Relaxed structures: amorphous Co60Fe22B18

A learned potential made each cell by melting and quenching, and DFT then relaxed it at 0 K.

A cell of the glass, with its volume free (18 B, 60 Co and 22 Fe atoms), relaxed in r2SCAN:
100
Lattice="10.0393 0 0 0 10.0393 0 0 0 10.0393" pbc="T T T"
Co 0.616 5.393 0.001
Co 0.807 8.088 0.015
Co 0.373 3.09 0.262
Fe 1.983 0.18 0.376
Co 3.52 8.37 0.387
Fe 2.943 4.292 0.534
Co 8.336 4.861 0.494
B 7.251 8.107 0.506
B 3.577 1.598 0.615
Co 5.648 0.971 0.786
Co 4.738 6.302 1.028
B 4.978 4.269 1.14
B 6.491 5.085 1.097
Co 9.9 0.636 1.301
Co 6.715 3.025 1.471
Fe 2.099 6.5 1.484
B 9.708 4.318 1.711
Co 8.754 8.633 1.793
Fe 1.972 2.258 1.854
Co 7.286 6.719 2.028
Co 5.918 8.872 1.965
Co 3.669 0.151 2.071
Co 9.79 6.403 2.051
Fe 7.688 0.809 2.16
Co 4.302 2.734 2.201
Co 1.209 8.584 2.211
B 1.506 0.46 2.632
Co 1.36 4.507 2.636
Co 9.536 2.531 2.748
Fe 3.623 7.867 2.672
Co 8.149 4.548 2.887
Fe 3.637 5.188 3.008
Co 5.838 4.613 3.105
B 7.57 2.706 3.361
Co 5.449 6.944 3.592
Co 5.849 1.521 3.68
B 2.619 3.203 3.727
Co 9.69 9.985 3.687
Fe 7.281 8.745 3.9
Co 1.794 6.856 3.99
Co 3.492 1.355 4.116
Fe 9.578 7.666 4.09
Co 1.212 1.653 4.201
Fe 2.279 9.252 4.214
Fe 4.832 9.372 4.204
Co 9.806 5.249 4.409
B 0.968 3.576 4.466
Fe 7.448 6.134 4.527
Co 7.995 1.176 4.701
Co 4.426 3.373 4.751
B 3.683 7.526 4.81
Co 2.361 4.853 5.036
Co 6.928 3.64 5.057
Fe 9.329 2.849 5.424
Fe 4.89 5.529 5.469
B 2.365 0.673 5.665
B 0.95 6.437 5.776
Co 8.708 9.139 5.828
B 7.391 7.689 5.89
B 8.391 4.808 5.99
Co 5.46 7.74 5.968
Co 6.38 9.965 6.022
Co 0.267 0.74 6.128
Co 1.103 8.447 6.131
B 6.649 1.924 6.229
Fe 2.113 2.696 6.278
Co 9.055 6.758 6.417
Co 3.605 9.121 6.417
Fe 4.409 1.334 6.498
B 3.538 4.37 6.62
Fe 0.403 4.621 6.639
Co 2.924 6.619 6.604
Co 5.46 3.423 7.034
Co 6.78 5.728 6.974
Co 7.856 3.279 7.321
Co 8.338 0.895 7.353
B 5.372 9.408 7.643
Fe 2.01 0.613 7.662
B 3.597 3.063 7.79
Co 7.19 8.252 7.79
Co 0.113 2.661 7.892
Co 0.791 6.605 7.995
Fe 9.615 8.798 8.009
Co 2.065 4.46 8.231
Co 4.671 7.474 8.172
Co 6.247 1.278 8.326
Co 8.81 5.179 8.283
Co 2.314 8.473 8.315
Co 4.481 5.119 8.403
Co 3.972 0.325 8.951
Co 0.15 0.71 9.044
Co 6.614 4.101 9.106
Co 2.316 2.315 9.197
Co 2.791 6.424 9.308
Fe 6.558 6.447 9.393
Fe 4.758 2.823 9.543
Co 5.714 8.956 9.638
Fe 8.196 2.231 9.748
Co 8.817 7.132 9.726
Co 7.985 9.854 9.803

A cell of the glass, with its volume free (18 B, 60 Co and 22 Fe atoms), relaxed in r2SCAN:
100
Lattice="10.0385 0 0 0 10.0385 0 0 0 10.0385" pbc="T T T"
Co 4.677 2.118 0.031
Fe 7.071 2.329 0.053
Co 1.223 5.163 0.095
Co 9.629 1.698 0.281
Co 3.428 4.379 0.427
Co 4.451 8.372 0.421
Co 5.074 6.067 0.526
Co 9.023 4.034 0.695
Fe 7.97 0.101 1.021
Co 8.902 6.406 0.955
B 1.352 1.04 1.215
Fe 6.715 7.917 1.162
Co 0.241 9.504 1.165
B 7.05 5.723 1.317
Co 5.882 3.908 1.442
Co 5.65 0.383 1.584
Co 1.439 3.044 1.592
B 8.802 8.256 1.576
Co 3.252 1.051 1.654
B 3.799 2.916 1.689
Co 2.517 8.731 1.743
Fe 2.908 6.479 1.835
Fe 0.539 5.311 2.291
B 9.559 3.378 2.492
Fe 7.372 2.131 2.597
Co 0.585 7.588 2.635
Co 9.767 1.436 2.731
Co 4.785 8.032 2.67
Fe 8.109 4.798 2.771
Co 5.781 5.934 2.827
Fe 3.118 4.383 3.027
Co 7.816 7.186 3.16
Co 4.907 2.54 3.331
Fe 1.517 10.032 3.341
B 6.359 4.018 3.528
Fe 9.208 9.22 3.542
Fe 6.6 9.301 3.518
Co 4.158 0.088 3.679
B 3.951 6.399 3.798
Fe 2.538 2.065 3.908
Fe 0.765 3.786 4.114
Co 2.938 8.172 4.143
Co 1.857 6.138 4.173
B 5.939 1.06 4.269
Co 8.024 0.871 4.539
Fe 8.587 3.306 4.513
Co 9.497 6.282 4.63
Co 4.836 4.866 4.666
Co 7.206 5.372 4.918
Co 5.714 7.349 4.888
B 3.908 3.192 4.974
Co 0.448 1.495 5.081
Co 0.732 8.288 5.169
Co 6.383 2.832 5.264
Co 8.002 8.225 5.401
Co 4.476 1.449 5.696
Fe 2.407 4.37 5.68
Fe 2.292 0.097 5.78
Co 4.474 9.124 5.941
B 0.432 3.147 6.185
B 5.691 5.741 6.249
Fe 3.639 6.737 6.195
Co 6.686 0.299 6.324
Co 9.19 4.717 6.359
Co 1.167 6.162 6.403
Co 9.463 9.934 6.411
Co 8.384 2.195 6.523
Co 2.43 2.309 6.809
Co 4.596 3.85 6.785
Co 7.606 6.476 7.09
Co 6.942 4.285 7.208
Co 9.638 7.617 7.304
Co 6.225 8.185 7.27
B 8.011 9.024 7.44
Fe 1.87 8.376 7.533
Fe 5.977 2.073 7.741
Co 0.275 1.785 7.809
Co 0.976 4.1 7.848
B 1.836 0.524 7.917
Co 3.897 0.73 8.003
Co 5.077 6.147 8.061
Co 3.049 4.873 8.165
Co 4.121 8.44 8.168
B 3.828 2.863 8.403
B 1.33 6.259 8.364
Co 8.087 0.801 8.471
Co 8.604 3.33 8.523
Fe 9.344 5.649 8.677
Co 0.065 9.65 8.766
Co 5.404 4.082 9.074
B 5.978 7.562 9.214
Fe 6.103 9.818 9.168
Co 8.087 8.149 9.263
Co 2.182 2.1 9.403
Co 7.135 5.618 9.378
Co 2.924 6.868 9.481
B 0.507 3.301 9.567
Co 2.306 9.63 9.701
Fe 0.671 7.6 9.922
B 4.162 0.244 10.029

A cell of the glass, with its volume free (18 B, 60 Co and 22 Fe atoms), relaxed in r2SCAN:
100
Lattice="10.0558 0 0 0 10.0558 0 0 0 10.0558" pbc="T T T"
Co 3.543 7.016 0.124
Co 5.047 1.478 0.234
Co 1.444 8.599 0.296
Co 5.975 3.872 0.395
Co 3.24 4.589 0.368
Co 9.87 6.756 0.646
Co 8.694 2.766 0.705
Co 7.918 5.226 0.848
Co 5.847 6.316 0.759
Co 7.584 0.219 0.91
Co 1.581 2.904 1.055
Co 0.098 0.747 1.285
Fe 5.593 8.63 1.433
B 9.707 8.691 1.409
Co 7.861 7.751 1.528
Co 2.633 0.821 1.716
Co 4.083 2.877 1.811
Co 1.875 6.084 1.818
Co 9.909 4.763 1.9
Co 3.314 8.522 1.891
Co 6.571 2.22 2.087
Fe 4.211 6.35 2.327
B 8.022 3.726 2.41
Co 4.901 0.561 2.575
B 1.591 4.168 2.67
Fe 1.289 8.974 2.735
Co 6.051 4.604 2.768
B 2.183 2.515 2.953
Co 9.936 7.047 2.994
Fe 10.032 2.796 3.059
Co 6.499 6.893 3.221
Co 9.013 9.343 3.159
Co 6.686 9.306 3.438
Fe 8.264 1.359 3.529
B 5.23 2.892 3.49
Co 3.398 4.395 3.49
B 3.175 9.95 3.514
Co 8.373 5.391 3.639
Co 4.527 8.344 3.871
Co 2.411 6.972 3.955
Co 3.618 1.937 4.194
Fe 1.377 0.766 4.276
Co 0.799 5.282 4.29
Co 7.351 3.356 4.448
Co 6.051 1.405 4.611
Fe 4.852 5.982 4.622
Co 8.171 7.709 4.636
B 2.507 8.828 4.76
Co 1.553 3.153 4.877
Co 0.422 8.532 4.874
B 9.803 1.974 4.957
B 9.511 0.271 5.214
Co 5.17 3.691 5.343
Fe 4.204 10.033 5.522
Fe 9.233 3.897 5.698
Fe 2.871 5.226 5.654
Co 6.021 7.731 5.734
Fe 7.217 9.725 5.719
Fe 7.121 5.546 5.755
B 2.653 1.462 5.903
Co 9.429 6.363 5.936
Co 3.722 7.613 6.191
Fe 1.499 7.135 6.335
Fe 8.285 1.677 6.469
Fe 1.81 9.703 6.587
Co 3.24 3.184 6.65
Co 0.812 1.841 6.791
Co 9.437 9.172 6.918
Co 5.757 1.625 6.963
Co 0.972 4.642 6.999
Co 4.926 5.312 7.028
Co 6.975 3.668 7.234
Fe 7.765 7.569 7.412
Co 5.166 9.383 7.587
Fe 3.544 1.126 7.95
Co 8.818 5.349 7.926
Co 7.364 9.993 8.046
Co 9.299 3.125 8.208
Fe 2.785 5.629 8.174
Co 0.358 7.067 8.342
Co 4.907 7.229 8.295
Fe 2.688 8.34 8.276
B 0.732 9.261 8.436
Co 1.99 3.147 8.648
Co 4.62 3.375 8.568
Co 6.661 5.62 8.686
Fe 9.382 0.868 8.798
Fe 7.025 1.982 9.096
B 7.773 3.991 9.236
B 4.718 5.372 9.272
Co 1.738 0.767 9.397
Co 6.656 8.167 9.435
B 8.197 6.791 9.535
Fe 9.042 8.732 9.512
B 5.989 10.031 9.522
Co 0.573 4.738 9.627
B 0.384 2.367 9.697
B 1.658 6.526 9.827
Co 3.985 9.475 9.836
B 3.268 2.336 9.994

A cell of the glass, with its volume free (18 B, 60 Co and 22 Fe atoms), relaxed in r2SCAN:
100
Lattice="10.0525 0 0 0 10.0525 0 0 0 10.0525" pbc="T T T"
Co 9.544 6.547 0.026
Co 7.592 3.758 0.098
Co 3.363 6.344 0.145
Fe 0.105 3.634 0.247
Co 3.238 1.605 0.399
Co 0.566 1.169 0.517
B 6.323 0.693 0.781
Co 8.18 1.606 0.846
Co 2.824 4.021 0.755
B 5.19 6.631 1.111
Fe 8.73 9.064 1.094
Fe 1.328 8.427 1.219
Fe 1.278 5.814 1.35
Co 6.235 8.624 1.284
Co 5.766 2.655 1.429
B 1.721 2.548 1.514
Co 7.862 6.846 1.54
Co 6.469 4.968 1.67
Co 9.117 4.834 2.008
Co 3.796 8.159 1.975
Co 2.177 0.511 2.119
Co 4.791 0.571 2.076
Co 3.92 5.371 2.302
Fe 9.806 2.446 2.462
Co 3.665 2.61 2.548
Co 9.847 0.12 2.671
Co 7.271 0.56 2.714
Co 9.868 7.45 2.773
Co 7.608 3.247 2.929
Co 1.705 4.03 2.998
Co 6.034 6.8 2.958
B 0.368 5.56 3.368
Fe 2.194 6.7 3.397
Co 7.835 8.443 3.452
Co 1.66 8.969 3.641
Co 5.483 9.054 3.614
Co 5.343 4.177 3.723
Co 3.57 0.521 4.05
Fe 5.899 1.835 4.088
Co 8.323 5.97 4.121
B 3.51 8.478 4.065
Co 1.251 1.588 4.197
Co 9.731 3.956 4.407
Co 4.35 6.682 4.447
Fe 8.627 1.561 4.602
B 6.439 5.61 4.594
Fe 3.554 2.972 4.797
Fe 9.864 9.42 4.848
B 1.523 3.519 4.958
Co 7.359 3.837 5.262
Fe 0.431 6.449 5.308
Co 6.434 7.442 5.349
Fe 6.983 9.813 5.329
Co 2.787 5.131 5.371
Co 2.533 7.571 5.68
B 5.484 3.203 5.783
Co 8.658 7.847 5.831
Co 4.534 8.925 5.755
B 0.338 0.989 6.03
Fe 2.287 10.037 5.985
Co 4.623 1.28 6.097
B 9.105 4.794 6.111
Co 5.239 5.167 6.075
Co 1.98 2.309 6.499
Fe 6.891 1.839 6.646
Co 9.412 2.723 6.552
Co 7.554 5.811 6.653
Fe 1.025 4.504 6.821
B 5.149 7.383 6.999
Co 0.737 8.619 6.993
Fe 8.643 0.088 7.089
B 1.634 6.624 7.184
Fe 4.064 3.444 7.334
Fe 5.716 9.754 7.567
Co 3.564 6.029 7.667
Co 9.64 6.575 7.668
Co 7.242 7.945 7.719
Co 6.613 3.926 7.779
Fe 3.411 8.467 7.831
B 5.793 5.941 7.885
Co 0.554 1.029 8.053
Co 3.483 1.12 8.059
Co 9.057 4.412 8.316
Co 8.268 2.146 8.545
Co 1.879 2.818 8.825
B 3.24 4.543 8.943
Co 9.514 8.714 8.947
Co 1.363 5.233 8.989
Co 5.759 1.953 9.142
Co 1.538 7.492 9.059
Co 7.367 5.928 9.202
Fe 5.302 7.548 9.235
Fe 2.035 9.866 9.332
Co 7.236 9.854 9.332
B 9.102 0.539 9.375
B 4.019 3.026 9.364
Co 5.19 4.781 9.628
B 7.644 7.892 9.734
Fe 4.611 9.802 9.873
B 3.218 8.276 9.997
